Relaxed crystal structures

LuMoO3 (P6322), relaxed in r2SCAN:
{"group": "P6_322", "cell": {"a": 5.395, "c": 5.132}, "sites": [["Lu", "2c", "1/3", "2/3", 0.25], ["Mo", "2b", 0, 0, 0.25], ["O", "6g", 0.6872, 0, 0]]}

LuMoO3 (Immm), relaxed in r2SCAN:
{"group": "Immm", "cell": {"a": 3.854, "b": 11.362, "c": 5.808}, "sites": [["Lu", "4g", 0, 0.3102, 0], ["Mo", "4i", 0, 0, 0.1892], ["O", "4j", 0.5, 0, 0.2727], ["O", "8l", 0, 0.1698, 0.2679]]}

LuMoO3 (P-1), relaxed in r2SCAN:
{"group": "P-1", "cell": {"a": 5.573, "b": 5.139, "c": 8.587, "alpha": 102.07, "beta": 99.16, "gamma": 90.18}, "sites": [["Lu", "2i", 0.2189, 0.4372, 0.372], ["Lu", "2i", 0.7176, 0.9708, 0.3678], ["Mo", "2i", 0.1069, 0.2158, -0.0005], ["Mo", "2i", 0.6418, 0.2149, 0.0058], ["O", "2i", 0.0059, 0.2563, 0.5206], ["O", "2i", 0.5045, 0.2549, 0.517], ["O", "2i", 0.9254, 0.1347, 0.1815], ["O", "2i", 0.412, 0.1417, 0.1688], ["O", "2i", 0.158, 0.611, 0.1402], ["O", "2i", 0.6581, 0.6393, 0.1301]]}

LuRhO3 (C2/c), no spin, relaxed in r2SCAN:
{"group": "C2/c", "cell": {"a": 15.908, "b": 5.828, "c": 5.394, "beta": 102.97}, "sites": [["Lu", "8f", 0.0652, 0.2496, 0.0443], ["Rh", "8f", 0.2468, 0.124, 0.7433], ["O", "4e", 0, 0.4866, 0.25], ["O", "4e", 0, 0.9857, 0.25], ["O", "8f", 0.1781, 0.13, 0.3665], ["O", "8f", 0.1825, 0.3735, 0.8907]]}

LuRhO3 (Pnma), no spin, relaxed in r2SCAN:
{"group": "Pnma", "cell": {"a": 5.687, "b": 7.513, "c": 5.176}, "sites": [["Lu", "4c", 0.0846, 0.25, 0.9688], ["Rh", "4b", 0, 0, 0.5], ["O", "4c", 0.4426, 0.25, 0.1414], ["O", "8d", 0.3117, 0.0655, 0.6754]]}

LuMoO3 (Cmcm), relaxed in r2SCAN:
{"group": "Cmcm", "cell": {"a": 10.569, "b": 6.17, "c": 11.474}, "sites": [["Lu", "4a", 0, 0, 0], ["Lu", "8e", 0.3293, 0, 0], ["Mo", "4c", 0, 0.4275, 0.25], ["Mo", "8g", 0.1154, 0.7811, 0.25], ["O", "4c", 0, 0.0539, 0.25], ["O", "8g", 0.191, 0.4722, 0.25], ["O", "8f", 0, 0.3477, 0.0832], ["O", "16h", 0.1606, 0.826, 0.081]]}

LuMoO3 (P21/c), relaxed in r2SCAN:
{"group": "P2_1/c", "cell": {"a": 5.575, "b": 5.139, "c": 16.807, "beta": 99.7}, "sites": [["Lu", "4e", 0.9671, 0.3072, 0.186], ["Lu", "4e", 0.4662, 0.8424, 0.1839], ["Mo", "4e", 0.8932, 0.216, -0.0002], ["Mo", "4e", 0.361, 0.2131, 0.0029], ["O", "4e", 0.2562, 0.0752, 0.26], ["O", "4e", 0.7526, 0.075, 0.2589], ["O", "4e", 0.1651, 0.071, 0.0907], ["O", "4e", 0.6724, 0.0827, 0.0844], ["O", "4e", 0.9122, 0.5619, 0.0702], ["O", "4e", 0.4061, 0.5938, 0.0649]]}

LuMoO3 (P-1), relaxed in r2SCAN:
{"group": "P-1", "cell": {"a": 5.702, "b": 7.963, "c": 6.057, "alpha": 73.04, "beta": 110.09, "gamma": 94.96}, "sites": [["Lu", "1c", 0, 0.5, 0], ["Lu", "1f", 0.5, 0, 0.5], ["Lu", "2i", 0.2911, 0.5981, 0.5557], ["Mo", "2i", 0.1594, 0.1401, -0.0268], ["Mo", "2i", 0.6217, 0.1463, -0.012], ["O", "2i", 0.2024, 0.8899, 0.2555], ["O", "2i", 0.6937, 0.9146, 0.2763], ["O", "2i", 0.9732, 0.2241, 0.1671], ["O", "2i", 0.4803, 0.2385, 0.2069], ["O", "2i", 0.9058, 0.6009, 0.2623], ["O", "2i", 0.3875, 0.5809, 0.2463]]}

LuMoO3 (P-1), no spin, relaxed in r2SCAN:
{"group": "P-1", "cell": {"a": 5.574, "b": 5.139, "c": 8.587, "alpha": 102.08, "beta": 80.86, "gamma": 89.82}, "sites": [["Lu", "2i", 0.781, 0.9371, 0.372], ["Lu", "2i", 0.2823, 0.4707, 0.3678], ["Mo", "2i", 0.1068, 0.2841, 0.0006], ["Mo", "2i", 0.642, 0.2851, -0.0057], ["O", "2i", 0.4955, 0.7549, 0.517], ["O", "2i", 0.9941, 0.7564, 0.5207], ["O", "2i", 0.8421, 0.1111, 0.1403], ["O", "2i", 0.342, 0.1394, 0.13], ["O", "2i", 0.0746, 0.6348, 0.1815], ["O", "2i", 0.5882, 0.6419, 0.1687]]}

LuMoO3 (P-1), relaxed in r2SCAN+rVV10:
{"group": "P-1", "cell": {"a": 5.559, "b": 5.123, "c": 8.554, "alpha": 102.08, "beta": 99.23, "gamma": 90.17}, "sites": [["Lu", "2i", 0.2188, 0.4361, 0.3721], ["Lu", "2i", 0.7173, 0.9718, 0.3675], ["Mo", "2i", 0.1071, 0.2163, -0.0006], ["Mo", "2i", 0.6417, 0.2154, 0.0059], ["O", "2i", 0.0059, 0.2565, 0.5214], ["O", "2i", 0.5046, 0.2551, 0.5179], ["O", "2i", 0.926, 0.1349, 0.1821], ["O", "2i", 0.4123, 0.142, 0.1696], ["O", "2i", 0.1586, 0.6116, 0.1409], ["O", "2i", 0.6584, 0.6382, 0.1307]]}
